Relaxed crystal structures

Sc3Hf4TaN8 (R-3m), relaxed in r2SCAN:
{"group": "R-3m", "cell": {"a": 6.343, "c": 15.599}, "sites": [["Sc", "9d", 0.5, 0, 0.5], ["Ta", "3a", 0, 0, 0], ["Hf", "3b", 0, 0, 0.5], ["Hf", "9e", 0.5, 0, 0], ["N", "6c", 0, 0, 0.2516], ["N", "18h", 0.1663, 0.8337, 0.5837]]}

Sc8Hf7WN16 (R-3m), relaxed in r2SCAN:
{"group": "R-3m", "cell": {"a": 6.352, "c": 31.161}, "sites": [["W", "3a", 0, 0, 0], ["Hf", "9e", 0.5, 0, 0], ["Hf", "3b", 0, 0, 0.5], ["Hf", "9d", 0.5, 0, 0.5], ["Sc", "6c", 0, 0, 0.2507], ["Sc", "18h", 0.5027, 0.4973, 0.2513], ["N", "6c", 0, 0, 0.1254], ["N", "18h", 0.4999, 0.5001, 0.1258], ["N", "6c", 0, 0, 0.3738], ["N", "18h", 0.4977, 0.5023, 0.3747]]}

Sc16Hf15WN32 (R-3m), relaxed in r2SCAN:
{"group": "R-3m", "cell": {"a": 12.722, "c": 15.622}, "sites": [["W", "3a", 0, 0, 0], ["Hf", "9e", 0.5, 0, 0], ["Hf", "18f", 0.2463, 0, 0], ["Hf", "18h", 0.25, 0.75, 0.0004], ["Sc", "3b", 0, 0, 0.5], ["Sc", "9d", 0.5, 0, 0.5], ["Sc", "18g", 0.25, 0, 0.5], ["Sc", "18h", 0.2512, 0.7488, 0.5016], ["N", "6c", 0, 0, 0.251], ["N", "18h", 0.5009, 0.4991, 0.2518], ["N", "18h", 0.2499, 0.7501, 0.2515], ["N", "18h", 0.7513, 0.2487, 0.2493], ["N", "36i", 0.25, -0.0003, 0.2522]]}

Y12Hf11WN24 (P-3m1), relaxed in r2SCAN:
{"group": "P-3m1", "cell": {"a": 6.583, "c": 16.354}, "sites": [["W", "1a", 0, 0, 0], ["Hf", "3e", 0.5, 0, 0], ["Hf", "2d", "1/3", "2/3", 0.6678], ["Hf", "6i", 0.1664, 0.8336, 0.3329], ["Y", "1b", 0, 0, 0.5], ["Y", "3f", 0.5, 0, 0.5], ["Y", "2d", "1/3", "2/3", 0.1652], ["Y", "6i", 0.1646, 0.8354, 0.8361], ["N", "2c", 0, 0, 0.257], ["N", "6i", 0.5001, 0.4999, 0.2568], ["N", "2d", "1/3", "2/3", 0.408], ["N", "6i", 0.1667, 0.8333, 0.5922], ["N", "2d", "1/3", "2/3", 0.9254], ["N", "6i", 0.8313, 0.1687, 0.9252]]}

Sc12Hf11WN24 (P-3m1), relaxed in r2SCAN:
{"group": "P-3m1", "cell": {"a": 6.362, "c": 15.591}, "sites": [["W", "1a", 0, 0, 0], ["Hf", "3e", 0.5, 0, 0], ["Hf", "2d", "1/3", "2/3", 0.668], ["Hf", "6i", 0.1664, 0.8336, 0.3332], ["Sc", "1b", 0, 0, 0.5], ["Sc", "3f", 0.5, 0, 0.5], ["Sc", "2d", "1/3", "2/3", 0.1655], ["Sc", "6i", 0.1638, 0.8362, 0.836], ["N", "2c", 0, 0, 0.2503], ["N", "6i", 0.5, 0.5, 0.251], ["N", "2d", "1/3", "2/3", 0.4147], ["N", "6i", 0.1668, 0.8332, 0.5854], ["N", "2d", "1/3", "2/3", 0.9193], ["N", "6i", 0.831, 0.169, 0.9177]]}

Sc12Hf11WN24 (P-6m2), relaxed in r2SCAN:
{"group": "P-6m2", "cell": {"a": 6.311, "c": 15.759}, "sites": [["W", "1a", 0, 0, 0], ["Hf", "3j", 0.499, 0.501, 0], ["Hf", "1b", 0, 0, 0.5], ["Hf", "3k", 0.5015, 0.4985, 0.5], ["Hf", "2i", "2/3", "1/3", 0.1666], ["Sc", "6n", 0.1653, 0.8347, 0.1657], ["Hf", "2h", "1/3", "2/3", 0.3339], ["Sc", "6n", 0.8342, 0.1658, 0.3337], ["N", "2h", "1/3", "2/3", 0.0862], ["N", "6n", 0.8338, 0.1662, 0.0861], ["N", "2g", 0, 0, 0.2484], ["N", "6n", 0.5009, 0.4991, 0.2487], ["N", "2i", "2/3", "1/3", 0.4129], ["N", "6n", 0.168, 0.832, 0.4121]]}

ScHf3N4 (P-3m1), relaxed in r2SCAN:
{"group": "P-3m1", "cell": {"a": 3.166, "c": 10.633}, "sites": [["Sc", "1a", 0, 0, 0], ["Hf", "1b", 0, 0, 0.5], ["Hf", "2d", "1/3", "2/3", 0.7518], ["N", "2d", "1/3", "2/3", 0.1224], ["N", "2d", "1/3", "2/3", 0.3816]]}
